Relaxed structures from a DFT study of these cases:
- a layer of atomic O on the Ni/Si-terminated NiSi(111) surface; axes b < a < c, 10.4 O atoms/nm²
- subsurface interstitial O under the Ni/Si-terminated NiSi(111) surface; axes b < a < c
- inward diffusion of O at the Ni/Si-terminated NiSi(111) surface; axes b < a < c
- outward diffusion of O at the Ni/Si-terminated NiSi(111) surface; axes b < a < c
- the transition state for diffusion of O into the Ni/Si-terminated NiSi(111) surface; axes b < a < c

They can include metastable forms, forms that only their symmetry keeps from distorting, and reference structures, such as a clean host or a free molecule. Many lattices were held, and may come from another functional. Learned potentials proposed many of the starting structures, and made any amorphous part.

A slab (36 Ni, 8 O and 40 Si atoms), relaxed in rev-vdW-DF2 with the first 26 atoms held:
84
Lattice="10.154 0 0 -0.47 7.5943 0 0 0 24.3" pbc="T T F"
Si 8.977 0.833 5.5
Si 3.665 4.63 5.5
Ni 1.128 0.699 5.714
Ni 5.97 4.496 5.714
Si 5.958 2.223 5.849
Si 0.646 6.02 5.849
Si 3.379 1.497 5.925
Si 8.221 5.294 5.925
Ni 8.209 3.022 6.06
Ni 2.897 6.819 6.06
Si 0.36 2.887 6.274
Si 5.202 6.684 6.274
Ni 7.278 0.711 7.01
Ni 1.966 4.508 7.01
Ni 4.285 3.147 7.279
Ni 9.127 6.944 7.279
Si 1.049 0.97 8.015
Si 5.891 4.768 8.015
Ni 3.354 0.836 8.229
Ni 8.196 4.633 8.229
Si 5.605 1.635 8.44
Si 8.184 2.361 8.365
Si 0.293 5.432 8.44
Si 2.872 6.158 8.365
Ni 0.281 3.159 8.575
Ni 5.123 6.956 8.575
Si 2.587 3.027 8.768
Si 7.427 6.816 8.793
Ni 9.495 0.851 9.533
Ni 4.195 4.659 9.562
Ni 6.491 3.299 9.813
Ni 1.194 7.093 9.797
Si 3.252 1.151 10.515
Si 8.064 4.919 10.561
Ni 5.56 1.002 10.733
Ni 0.239 4.792 10.706
Si 0.23 2.513 10.866
Si 5.096 6.31 10.913
Si 7.82 1.784 10.954
Si 2.488 5.563 10.961
Ni 2.468 3.305 11.071
Ni 7.316 7.094 11.134
Si 4.8 3.202 11.335
Si 9.623 6.965 11.267
Ni 1.548 0.983 12.027
Ni 6.439 4.836 12.19
Ni 8.736 3.445 12.308
Ni 3.337 7.268 12.265
Si 5.398 1.283 13.04
Si 0.152 5.123 13.012
Ni 7.743 1.143 13.22
Ni 2.454 4.924 13.273
Si 9.976 1.826 13.39
Si 2.439 2.674 13.37
Si 4.624 5.759 13.375
Ni 9.483 7.217 13.525
Ni 4.706 3.408 13.577
Si 7.256 6.539 13.606
Si 1.617 7.097 13.815
Si 7.123 3.28 13.936
Ni 8.577 4.959 14.495
Ni 3.603 1.122 14.55
Ni 0.575 3.538 14.635
Ni 6.031 0.006 14.829
Ni 6.029 5.142 15.01
Ni 3.455 6.406 15.209
Si 7.591 1.419 15.577
O 5.188 3.45 15.561
Ni 9.916 1.227 15.778
Si 1.936 2.101 15.787
Si 1.906 4.949 15.764
Si 9.022 3.342 16.072
Ni 1.284 7.3 16.062
Si 4.765 0.528 16.638
O 2.729 3.533 16.72
Si 8.582 5.808 16.666
O 9.645 7.074 16.764
Si 4.416 3.383 16.98
Si 5.682 5.899 17.168
O 9.038 4.343 17.412
O 4.517 1.876 17.578
O 7.249 6.219 17.565
O 4.775 7.101 17.848
O 5.047 4.538 17.927

A slab (36 Ni, 8 O and 40 Si atoms), relaxed in rev-vdW-DF2 with the first 26 atoms held:
84
Lattice="10.154 0 0 -0.47 7.5943 0 0 0 24.3" pbc="T T F"
Si 8.977 0.833 5.5
Si 3.665 4.63 5.5
Ni 1.128 0.699 5.714
Ni 5.97 4.496 5.714
Si 5.958 2.223 5.849
Si 0.646 6.02 5.849
Si 3.379 1.497 5.925
Si 8.221 5.294 5.925
Ni 8.209 3.022 6.06
Ni 2.897 6.819 6.06
Si 0.36 2.887 6.274
Si 5.202 6.684 6.274
Ni 7.278 0.711 7.01
Ni 1.966 4.508 7.01
Ni 4.285 3.147 7.279
Ni 9.127 6.944 7.279
Si 1.049 0.97 8.015
Si 5.891 4.768 8.015
Ni 3.354 0.836 8.229
Ni 8.196 4.633 8.229
Si 5.605 1.635 8.44
Si 8.184 2.361 8.365
Si 0.293 5.432 8.44
Si 2.872 6.158 8.365
Ni 0.281 3.159 8.575
Ni 5.123 6.956 8.575
Si 2.588 3.027 8.777
Si 7.427 6.81 8.759
Ni 9.499 0.855 9.538
Ni 4.193 4.66 9.568
Ni 6.491 3.289 9.792
Ni 1.191 7.101 9.797
Si 3.248 1.136 10.533
Si 8.103 4.906 10.533
Ni 5.568 1.009 10.758
Ni 0.257 4.788 10.751
Si 7.824 1.786 10.941
Si 0.232 2.51 10.899
Si 5.054 6.346 10.883
Si 2.488 5.596 10.989
Ni 2.476 3.317 11.085
Ni 7.308 7.104 11.056
Si 4.786 3.147 11.318
Si 9.633 6.97 11.272
Ni 6.368 4.78 11.987
Ni 1.565 1.029 12.072
Ni 8.704 3.416 12.324
Ni 3.359 7.296 12.331
Si 5.468 1.268 13.128
Si 0.139 5.107 13.068
Ni 7.783 1.178 13.24
Ni 2.431 4.958 13.283
Si 4.64 5.678 13.293
Si 7.253 6.442 13.317
Si 2.464 2.7 13.403
Si -0.111 1.917 13.541
Ni 9.497 7.247 13.491
Ni 4.692 3.415 13.583
Si 7.012 3.296 13.896
Si 1.641 7.202 13.908
Ni 8.532 4.879 14.496
Ni 3.736 1.23 14.639
Ni 0.735 3.637 14.779
Ni 6.014 5.07 14.934
Ni 5.873 7.551 14.926
Ni 3.628 6.514 15.077
Si 8.436 0.691 15.39
O 8.739 6.689 15.635
Si 2.064 5.156 15.805
Si 2.278 2.358 15.921
Ni 1.57 7.503 16.213
Si 9.28 3.725 16.34
Ni 0.106 1.712 16.353
Si 5.112 1.003 16.481
Si 4.875 3.995 16.522
O 3.122 3.817 16.639
O 5.316 2.515 17.096
Si 6.012 6.51 17.154
Si 9.023 6.488 17.279
O 0.515 0.008 17.52
O 9.399 4.899 17.537
O 5.38 5.056 17.692
O 5.421 0.042 17.8
O 7.505 6.732 17.885

A slab (36 Ni, 8 O and 40 Si atoms), relaxed in rev-vdW-DF2 with the first 26 atoms held:
84
Lattice="10.154 0 0 -0.47 7.5943 0 0 0 24.3" pbc="T T F"
Si 8.977 0.833 5.5
Si 3.665 4.63 5.5
Ni 1.128 0.699 5.714
Ni 5.97 4.496 5.714
Si 5.958 2.223 5.849
Si 0.646 6.02 5.849
Si 3.379 1.497 5.925
Si 8.221 5.294 5.925
Ni 8.209 3.022 6.06
Ni 2.897 6.819 6.06
Si 0.36 2.887 6.274
Si 5.202 6.684 6.274
Ni 7.278 0.711 7.01
Ni 1.966 4.508 7.01
Ni 4.285 3.147 7.279
Ni 9.127 6.944 7.279
Si 1.049 0.97 8.015
Si 5.891 4.768 8.015
Ni 3.354 0.836 8.229
Ni 8.196 4.633 8.229
Si 5.605 1.635 8.44
Si 8.184 2.361 8.365
Si 0.293 5.432 8.44
Si 2.872 6.158 8.365
Ni 0.281 3.159 8.575
Ni 5.123 6.956 8.575
Si 2.586 3.031 8.782
Si 7.426 6.814 8.784
Ni 9.5 0.85 9.537
Ni 4.189 4.662 9.546
Ni 6.498 3.298 9.797
Ni 1.187 7.095 9.792
Si 3.241 1.144 10.52
Si 8.079 4.916 10.557
Ni 5.549 0.996 10.725
Ni 0.247 4.787 10.728
Si 7.814 1.775 10.936
Si 0.225 2.515 10.886
Si 5.073 6.303 10.933
Si 2.492 5.577 10.965
Ni 2.479 3.308 11.107
Ni 7.306 7.088 11.112
Si 4.8 3.199 11.286
Si 9.626 6.963 11.277
Ni 1.546 1.003 12.043
Ni 6.416 4.804 12.118
Ni 8.692 3.415 12.317
Ni 3.357 7.283 12.28
Si 5.374 1.334 13.031
Si 0.151 5.073 13.042
Ni 7.73 1.137 13.194
Ni 2.448 4.931 13.26
Si 9.961 1.827 13.422
Si 4.636 5.739 13.424
Si 2.421 2.678 13.455
Ni 4.636 3.441 13.524
Si 7.297 6.503 13.507
Ni 9.497 7.209 13.532
Si 1.614 7.155 13.79
Si 7.018 3.235 13.942
Ni 8.609 4.922 14.514
Ni 3.65 1.188 14.629
Ni 5.561 7.554 14.711
Ni 0.587 3.454 14.75
Ni 6.2 5.081 14.889
Ni 3.342 6.489 15.15
Si 7.539 1.381 15.532
Si 1.591 5.209 15.577
Ni 9.809 1.258 15.844
Si 2.004 2.112 15.983
Ni 1.019 7.343 15.991
Si 8.961 3.34 16.108
O 5.097 4.485 16.469
Si 4.983 0.502 16.58
Si 8.308 5.765 16.712
O 9.331 7.075 16.779
O 2.779 3.085 17.181
O 8.892 4.334 17.445
O 5.082 1.89 17.516
Si 4.362 3.343 17.502
O 6.982 6.004 17.726
Si 5.422 5.556 17.767
O 4.542 6.926 17.788
O 4.768 4.372 18.768

A slab (36 Ni, 8 O and 40 Si atoms), relaxed in rev-vdW-DF2 with the first 26 atoms held:
84
Lattice="10.154 0 0 -0.47 7.5943 0 0 0 24.3" pbc="T T F"
Si 8.977 0.833 5.5
Si 3.665 4.63 5.5
Ni 1.128 0.699 5.714
Ni 5.97 4.496 5.714
Si 5.958 2.223 5.849
Si 0.646 6.02 5.849
Si 3.379 1.497 5.925
Si 8.221 5.294 5.925
Ni 8.209 3.022 6.06
Ni 2.897 6.819 6.06
Si 0.36 2.887 6.274
Si 5.202 6.684 6.274
Ni 7.278 0.711 7.01
Ni 1.966 4.508 7.01
Ni 4.285 3.147 7.279
Ni 9.127 6.944 7.279
Si 1.049 0.97 8.015
Si 5.891 4.768 8.015
Ni 3.354 0.836 8.229
Ni 8.196 4.633 8.229
Si 5.605 1.635 8.44
Si 8.184 2.361 8.365
Si 0.293 5.432 8.44
Si 2.872 6.158 8.365
Ni 0.281 3.159 8.575
Ni 5.123 6.956 8.575
Si 2.577 3.03 8.762
Si 7.429 6.828 8.797
Ni 9.49 0.883 9.55
Ni 4.199 4.694 9.57
Ni 6.519 3.311 9.773
Ni 1.189 7.101 9.799
Si 3.236 1.096 10.534
Si 8.075 4.933 10.589
Ni 5.569 0.915 10.666
Ni 0.234 4.816 10.726
Si 0.198 2.537 10.915
Si 7.806 1.84 11.01
Si 4.702 3.067 11.044
Si 2.489 5.579 10.999
Si 5.141 6.254 10.972
Ni 2.425 3.306 11.072
Ni 7.337 7.161 11.111
Si 9.631 7.006 11.292
Ni 1.561 1.019 12.082
Ni 6.561 4.956 12.284
Ni 3.366 7.287 12.341
Ni 8.708 3.482 12.415
O 5.118 2.865 12.67
Si 5.426 1.202 13.037
Si 0.149 5.167 13.03
Ni 7.738 1.266 13.308
Ni 2.433 4.956 13.277
Si 9.997 1.883 13.448
Si 4.64 5.662 13.404
Si 2.427 2.728 13.45
Si 7.324 6.653 13.594
Ni 9.534 7.281 13.563
Si 1.65 7.119 13.866
Si 7.145 3.381 14.297
Ni 4.567 3.508 14.459
Ni 8.628 5.076 14.563
Ni 3.61 1.149 14.68
Ni 0.582 3.593 14.686
Ni 6.085 0.093 14.889
Ni 6.139 5.276 14.992
Ni 3.524 6.372 15.213
Si 7.685 1.444 15.686
Si 1.89 5.004 15.83
Ni 9.977 1.301 15.886
Si 1.978 2.188 15.892
Ni 1.331 7.342 16.101
Si 9.058 3.431 16.151
Si 4.851 0.787 16.619
Si 4.434 3.613 16.653
Si 8.597 5.921 16.728
O 2.665 3.615 16.842
O 9.707 7.146 16.838
Si 5.702 6.159 17.087
O 4.77 2.201 17.452
O 9.021 4.451 17.476
O 7.261 6.401 17.585
O 5.07 4.737 17.67
O 4.762 7.315 17.826

A slab (36 Ni, 8 O and 40 Si atoms), relaxed in rev-vdW-DF2 with the first 26 atoms held:
84
Lattice="10.154 0 0 -0.47 7.5943 0 0 0 24.3" pbc="T T F"
Si 8.977 0.833 5.5
Si 3.665 4.63 5.5
Ni 1.128 0.699 5.714
Ni 5.97 4.496 5.714
Si 5.958 2.223 5.849
Si 0.646 6.02 5.849
Si 3.379 1.497 5.925
Si 8.221 5.294 5.925
Ni 8.209 3.022 6.06
Ni 2.897 6.819 6.06
Si 0.36 2.887 6.274
Si 5.202 6.684 6.274
Ni 7.278 0.711 7.01
Ni 1.966 4.508 7.01
Ni 4.285 3.147 7.279
Ni 9.127 6.944 7.279
Si 1.049 0.97 8.015
Si 5.891 4.768 8.015
Ni 3.354 0.836 8.229
Ni 8.196 4.633 8.229
Si 5.605 1.635 8.44
Si 8.184 2.361 8.365
Si 0.293 5.432 8.44
Si 2.872 6.158 8.365
Ni 0.281 3.159 8.575
Ni 5.123 6.956 8.575
Si 2.589 3.033 8.786
Si 7.424 6.813 8.778
Ni 9.503 0.834 9.525
Ni 4.182 4.671 9.563
Ni 6.502 3.298 9.796
Ni 1.184 7.093 9.814
Si 3.252 1.146 10.538
Si 8.084 4.915 10.507
Ni 5.574 1.032 10.745
Ni 0.248 4.819 10.761
Si 7.839 1.764 10.927
Si 0.299 2.485 10.857
Si 5.006 6.381 10.895
Si 2.484 5.594 11.018
Ni 2.486 3.319 11.1
Ni 7.331 7.079 11.107
Si 4.801 3.196 11.334
Si 9.624 6.978 11.311
Ni 6.271 4.919 11.95
Ni 1.564 0.981 12.081
Ni 8.89 3.32 12.207
Ni 3.359 7.312 12.337
Si 5.399 1.399 13.071
Si 0.139 5.101 13.129
Ni 7.745 1.129 13.19
O 7.499 4.03 13.288
Ni 2.446 4.945 13.317
Si 2.412 2.682 13.419
Si 4.665 5.765 13.432
Si 9.975 1.81 13.508
Si 7.173 6.51 13.546
Ni 4.596 3.478 13.6
Ni 9.449 7.178 13.572
Si 1.616 7.115 13.865
Ni 3.642 1.184 14.635
Si 6.707 3.377 14.645
Ni 0.594 3.552 14.747
Ni 6.051 0.007 14.754
Ni 8.455 5.08 14.756
Ni 3.436 6.485 15.253
Ni 5.574 5.125 15.408
Si 7.677 1.405 15.534
Si 1.937 5.003 15.833
Si 2.057 2.196 15.904
Ni 9.952 1.361 15.96
Ni 1.243 7.355 16.092
Si 9.107 3.475 16.265
Si 5.016 0.838 16.565
O 2.855 3.666 16.761
Si 8.614 5.929 16.862
O 9.688 7.192 16.945
Si 4.599 3.862 16.965
O 4.967 2.303 17.325
Si 5.674 6.065 17.445
O 9.123 4.472 17.61
O 7.271 6.355 17.748
O 4.84 7.438 17.857
O 4.947 4.803 18.299

A slab (36 Ni, 8 O and 40 Si atoms), relaxed in rev-vdW-DF2 with the first 26 atoms held:
84
Lattice="10.154 0 0 -0.47 7.5943 0 0 0 24.3" pbc="T T F"
Si 8.977 0.833 5.5
Si 3.665 4.63 5.5
Ni 1.128 0.699 5.714
Ni 5.97 4.496 5.714
Si 5.958 2.223 5.849
Si 0.646 6.02 5.849
Si 3.379 1.497 5.925
Si 8.221 5.294 5.925
Ni 8.209 3.022 6.06
Ni 2.897 6.819 6.06
Si 0.36 2.887 6.274
Si 5.202 6.684 6.274
Ni 7.278 0.711 7.01
Ni 1.966 4.508 7.01
Ni 4.285 3.147 7.279
Ni 9.127 6.944 7.279
Si 1.049 0.97 8.015
Si 5.891 4.768 8.015
Ni 3.354 0.836 8.229
Ni 8.196 4.633 8.229
Si 5.605 1.635 8.44
Si 8.184 2.361 8.365
Si 0.293 5.432 8.44
Si 2.872 6.158 8.365
Ni 0.281 3.159 8.575
Ni 5.123 6.956 8.575
Si 2.586 3.023 8.784
Si 7.427 6.813 8.773
Ni 9.513 0.831 9.521
Ni 4.184 4.648 9.562
Ni 6.491 3.297 9.81
Ni 1.188 7.09 9.801
Si 3.257 1.138 10.522
Si 8.091 4.94 10.522
Ni 5.568 0.985 10.75
Ni 0.23 4.834 10.838
Si 7.813 1.719 10.862
Si 0.236 2.521 10.852
Si 5.08 6.314 10.88
Si 2.49 5.584 10.984
Ni 2.472 3.312 11.115
Ni 7.341 7.062 11.106
Si 4.789 3.145 11.326
Si 9.67 7.061 11.349
Ni 1.591 1.064 12.057
Ni 6.393 4.791 12.063
Ni 8.627 3.388 12.162
Ni 3.392 7.277 12.3
Ni 7.822 1.143 13.141
Si 5.504 1.239 13.109
Si 0.024 4.893 13.175
Ni 2.373 4.953 13.304
Si 4.614 5.652 13.297
Si -0.13 2.115 13.44
Si 7.362 6.404 13.399
Si 2.506 2.653 13.466
Ni 4.679 3.385 13.607
Ni 9.665 7.579 13.634
Si 6.983 3.242 13.8
Si 1.722 7.156 13.852
O 8.898 5.816 13.991
Ni 3.813 1.102 14.644
Ni 0.804 3.535 14.899
Ni 6.048 7.526 14.868
Ni 6.011 5.016 14.959
Ni 8.523 4.173 15.22
Ni 3.796 6.408 15.208
Si 8.162 1.495 15.44
Si 2.226 4.983 15.831
Si 2.308 2.132 15.964
Ni 1.619 7.262 16.109
Ni 0.18 1.224 16.16
Si 5.316 0.84 16.48
Si 4.91 3.813 16.554
O 3.165 3.606 16.677
Si 9.724 3.238 16.811
O -0.13 6.912 16.82
Si 9.03 5.616 17.045
O 5.361 2.339 17.135
Si 6.09 6.169 17.081
O 7.634 6.208 17.679
O 5.312 4.856 17.768
O 5.244 7.454 17.753
O 9.702 4.403 18.034

A slab (36 Ni, 8 O and 40 Si atoms), relaxed in rev-vdW-DF2 with the first 26 atoms held:
84
Lattice="10.154 0 0 -0.47 7.5943 0 0 0 24.3" pbc="T T F"
Si 8.977 0.833 5.5
Si 3.665 4.63 5.5
Ni 1.128 0.699 5.714
Ni 5.97 4.496 5.714
Si 5.958 2.223 5.849
Si 0.646 6.02 5.849
Si 3.379 1.497 5.925
Si 8.221 5.294 5.925
Ni 8.209 3.022 6.06
Ni 2.897 6.819 6.06
Si 0.36 2.887 6.274
Si 5.202 6.684 6.274
Ni 7.278 0.711 7.01
Ni 1.966 4.508 7.01
Ni 4.285 3.147 7.279
Ni 9.127 6.944 7.279
Si 1.049 0.97 8.015
Si 5.891 4.768 8.015
Ni 3.354 0.836 8.229
Ni 8.196 4.633 8.229
Si 5.605 1.635 8.44
Si 8.184 2.361 8.365
Si 0.293 5.432 8.44
Si 2.872 6.158 8.365
Ni 0.281 3.159 8.575
Ni 5.123 6.956 8.575
Si 2.581 3.028 8.757
Si 7.426 6.812 8.8
Ni 9.486 0.84 9.522
Ni 4.19 4.65 9.559
Ni 6.504 3.302 9.827
Ni 1.185 7.093 9.814
Si 3.273 1.153 10.491
Si 8.092 4.939 10.567
Ni 5.561 0.985 10.742
Ni 0.234 4.77 10.695
Si 7.805 1.743 10.933
Si 0.176 2.52 10.865
Si 5.097 6.312 10.892
Si 2.482 5.567 10.966
Ni 2.475 3.31 11.054
Ni 7.358 7.08 11.165
Si 4.794 3.181 11.332
Si 9.672 7.019 11.361
Ni 1.565 1.115 11.955
Ni 6.415 4.794 12.124
Ni 8.616 3.378 12.309
Ni 3.297 7.276 12.287
Si 0.122 4.732 13.003
Si 5.38 1.291 13.059
O -0.037 6.484 13.114
Ni 7.7 1.17 13.226
Ni 2.413 4.857 13.248
Si 4.588 5.68 13.276
Si 2.438 2.648 13.393
Si 10.011 1.729 13.485
Si 7.158 6.491 13.518
Ni 4.656 3.4 13.602
Si 1.518 7.297 13.745
Si 6.974 3.228 14.033
Ni 8.429 4.846 14.53
Ni 8.964 7.32 14.605
Ni 3.696 1.212 14.652
Ni 0.628 3.503 14.765
Ni 5.609 7.566 14.842
Ni 5.863 5.049 14.984
Ni 3.382 6.468 14.955
Si 7.905 1.194 15.555
Si 1.925 5.045 15.734
Si 2.164 2.254 15.922
Ni 1.299 7.351 15.998
Ni -0.002 1.512 16.209
Si 9.08 3.509 16.236
Si 4.998 0.977 16.506
O 2.968 3.759 16.623
Si 4.725 3.92 16.568
Si 8.778 6.222 16.726
Si 5.795 6.351 17.043
O 5.143 2.455 17.195
O -0.213 7.341 17.199
O 9.1 4.69 17.411
O 7.357 6.619 17.504
O 4.827 7.529 17.745
O 5.165 4.979 17.759

A slab (36 Ni, 8 O and 40 Si atoms), relaxed in rev-vdW-DF2 with the first 26 atoms held:
84
Lattice="10.154 0 0 -0.47 7.5943 0 0 0 24.3" pbc="T T F"
Si 8.977 0.833 5.5
Si 3.665 4.63 5.5
Ni 1.128 0.699 5.714
Ni 5.97 4.496 5.714
Si 5.958 2.223 5.849
Si 0.646 6.02 5.849
Si 3.379 1.497 5.925
Si 8.221 5.294 5.925
Ni 8.209 3.022 6.06
Ni 2.897 6.819 6.06
Si 0.36 2.887 6.274
Si 5.202 6.684 6.274
Ni 7.278 0.711 7.01
Ni 1.966 4.508 7.01
Ni 4.285 3.147 7.279
Ni 9.127 6.944 7.279
Si 1.049 0.97 8.015
Si 5.891 4.768 8.015
Ni 3.354 0.836 8.229
Ni 8.196 4.633 8.229
Si 5.605 1.635 8.44
Si 8.184 2.361 8.365
Si 0.293 5.432 8.44
Si 2.872 6.158 8.365
Ni 0.281 3.159 8.575
Ni 5.123 6.956 8.575
Si 2.585 3.025 8.78
Si 7.426 6.813 8.78
Ni 9.498 0.852 9.536
Ni 4.188 4.658 9.546
Ni 6.495 3.303 9.804
Ni 1.184 7.095 9.797
Si 3.226 1.144 10.52
Si 8.075 4.923 10.555
Ni 5.538 0.994 10.721
Ni 0.239 4.777 10.735
Si 7.801 1.776 10.93
Si 0.226 2.502 10.901
Si 2.489 5.564 10.931
Si 5.073 6.306 10.923
Ni 2.469 3.289 11.102
Ni 7.303 7.098 11.1
Si 4.795 3.204 11.299
Si 9.627 6.975 11.281
Ni 1.562 0.997 12.092
Ni 6.412 4.834 12.131
Ni 8.649 3.413 12.308
Ni 3.347 7.264 12.268
Si 5.312 1.357 13.021
Si 0.103 5.044 13.034
Ni 7.701 1.183 13.194
Ni 2.407 4.914 13.2
Si 9.94 1.825 13.406
Si 4.609 5.748 13.433
Si 2.417 2.673 13.511
Ni 4.615 3.468 13.539
Si 7.28 6.551 13.483
Ni 9.5 7.202 13.534
Si 1.644 7.028 13.798
Si 6.94 3.317 13.981
Ni 8.526 4.941 14.474
Ni 3.56 1.048 14.638
Ni 6.048 0.032 14.678
Ni 0.561 3.424 14.765
Ni 6.137 5.221 15.025
Si 7.519 1.487 15.516
Ni 3.778 6.36 15.466
Si 1.625 5.135 15.565
Ni 9.77 1.24 15.819
Ni 1.001 7.276 15.925
Si 1.891 1.973 16.079
Si 8.943 3.384 16.107
O 3.104 4.702 16.267
Si 5.047 1.022 16.429
Si 8.285 5.823 16.655
O 9.375 7.079 16.715
O 5.048 2.578 17.018
Si 5.373 6.112 17.244
Si 3.865 3.669 17.327
O 8.818 4.399 17.423
O 2.544 2.667 17.512
O 6.983 6.261 17.593
O 4.697 7.579 17.741
O 4.692 4.849 18.144

A slab (36 Ni, 8 O and 40 Si atoms), relaxed in rev-vdW-DF2 with the first 26 atoms held:
84
Lattice="10.154 0 0 -0.47 7.5943 0 0 0 24.3" pbc="T T F"
Si 8.977 0.833 5.5
Si 3.665 4.63 5.5
Ni 1.128 0.699 5.714
Ni 5.97 4.496 5.714
Si 5.958 2.223 5.849
Si 0.646 6.02 5.849
Si 3.379 1.497 5.925
Si 8.221 5.294 5.925
Ni 8.209 3.022 6.06
Ni 2.897 6.819 6.06
Si 0.36 2.887 6.274
Si 5.202 6.684 6.274
Ni 7.278 0.711 7.01
Ni 1.966 4.508 7.01
Ni 4.285 3.147 7.279
Ni 9.127 6.944 7.279
Si 1.049 0.97 8.015
Si 5.891 4.768 8.015
Ni 3.354 0.836 8.229
Ni 8.196 4.633 8.229
Si 5.605 1.635 8.44
Si 8.184 2.361 8.365
Si 0.293 5.432 8.44
Si 2.872 6.158 8.365
Ni 0.281 3.159 8.575
Ni 5.123 6.956 8.575
Si 2.585 3.025 8.783
Si 7.427 6.816 8.779
Ni 9.506 0.849 9.533
Ni 4.187 4.656 9.556
Ni 6.479 3.299 9.812
Ni 1.207 7.095 9.801
Si 3.252 1.151 10.519
Si 8.071 4.92 10.544
Ni 0.236 4.779 10.695
Ni 5.554 1.016 10.773
Si 7.816 1.779 10.911
Si 0.223 2.514 10.881
Si 5.077 6.317 10.91
Si 2.486 5.562 10.98
Ni 2.474 3.299 11.11
Ni 7.316 7.094 11.099
Si 9.637 6.962 11.257
Si 4.794 3.223 11.369
Ni 1.552 1.006 12.045
Ni 6.415 4.821 12.107
Ni 8.667 3.413 12.288
Ni 3.349 7.273 12.274
Si 0.159 5.049 12.983
Si 5.319 1.356 13.086
Ni 7.691 1.153 13.159
Ni 2.485 4.945 13.302
Si 9.946 1.833 13.404
Si 4.691 5.774 13.4
Si 2.455 2.666 13.461
Si 7.276 6.524 13.503
Ni 9.49 7.213 13.49
Ni 4.649 3.487 13.675
Si 1.611 7.092 13.792
Si 7.012 3.277 13.979
Ni 8.598 4.936 14.434
Ni 3.606 1.04 14.643
Ni 0.585 3.458 14.729
Ni 5.518 7.526 14.725
Ni 6.254 5.126 15.042
Si 7.597 1.349 15.47
Si 1.618 5.195 15.516
Ni 3.978 5.473 15.532
Ni 9.848 1.24 15.816
Si 2.01 2.112 15.978
Si 8.929 3.347 16.048
Ni 1.14 7.453 15.972
Si 5.053 0.971 16.468
Si 8.342 5.826 16.628
O 2.414 5.931 16.744
O 9.452 7.059 16.679
Si 4.271 3.773 17.003
O 5.277 2.471 17.107
O 2.764 3.059 17.149
Si 5.412 6.089 17.275
O 8.82 4.366 17.364
O 7.036 6.292 17.537
O 4.714 7.525 17.746
O 4.822 4.81 18.182

A slab (36 Ni, 8 O and 40 Si atoms), relaxed in rev-vdW-DF2 with the first 26 atoms held:
84
Lattice="10.154 0 0 -0.47 7.5943 0 0 0 24.3" pbc="T T F"
Si 8.977 0.833 5.5
Si 3.665 4.63 5.5
Ni 1.128 0.699 5.714
Ni 5.97 4.496 5.714
Si 5.958 2.223 5.849
Si 0.646 6.02 5.849
Si 3.379 1.497 5.925
Si 8.221 5.294 5.925
Ni 8.209 3.022 6.06
Ni 2.897 6.819 6.06
Si 0.36 2.887 6.274
Si 5.202 6.684 6.274
Ni 7.278 0.711 7.01
Ni 1.966 4.508 7.01
Ni 4.285 3.147 7.279
Ni 9.127 6.944 7.279
Si 1.049 0.97 8.015
Si 5.891 4.768 8.015
Ni 3.354 0.836 8.229
Ni 8.196 4.633 8.229
Si 5.605 1.635 8.44
Si 8.184 2.361 8.365
Si 0.293 5.432 8.44
Si 2.872 6.158 8.365
Ni 0.281 3.159 8.575
Ni 5.123 6.956 8.575
Si 2.587 3.028 8.779
Si 7.426 6.824 8.798
Ni 9.497 0.848 9.537
Ni 4.193 4.666 9.541
Ni 6.52 3.301 9.8
Ni 1.19 7.087 9.802
Si 3.243 1.133 10.524
Si 8.088 4.944 10.538
Ni 5.564 1.011 10.738
Ni 0.257 4.794 10.727
Si 0.244 2.505 10.875
Si 5.063 6.338 10.898
Si 7.82 1.764 10.986
Si 2.493 5.566 10.975
Ni 2.49 3.303 11.097
Si 4.809 3.188 11.248
Ni 7.314 7.099 11.161
Si 9.624 6.961 11.282
Ni 1.542 0.974 12.053
Ni 6.41 4.884 12.109
Ni 8.736 3.451 12.256
Ni 3.331 7.266 12.286
Si 5.374 1.289 13.072
Si 0.145 5.088 13.065
Ni 7.698 1.167 13.347
Ni 2.442 4.903 13.289
Si 9.945 1.823 13.416
Si 2.43 2.643 13.399
Ni 4.622 3.46 13.435
Si 4.642 5.766 13.384
Ni 9.449 7.202 13.528
Si 7.025 3.349 13.696
Si 7.223 6.532 13.676
Si 1.601 7.057 13.843
Ni 8.541 4.905 14.49
Ni 3.604 1.067 14.556
Ni 0.588 3.491 14.705
Ni 5.534 7.587 14.896
Ni 5.982 5.028 15.059
Ni 3.506 6.295 15.241
Si 6.975 1.849 15.69
Ni 10.058 1.222 15.753
Si 2.001 2.067 15.821
Si 1.957 4.88 15.813
O 5.691 3.117 15.971
Si 8.966 3.244 16.1
Ni 1.415 7.265 16.121
Si 8.603 5.782 16.646
Si 4.603 0.351 16.743
O 2.912 3.458 16.672
O 9.65 7.063 16.698
Si 4.529 3.209 17.156
Si 5.667 5.803 17.228
O 9.067 4.327 17.391
O 7.246 6.171 17.531
O 4.406 1.701 17.735
O 4.752 6.975 17.936
O 5.066 4.445 18.05
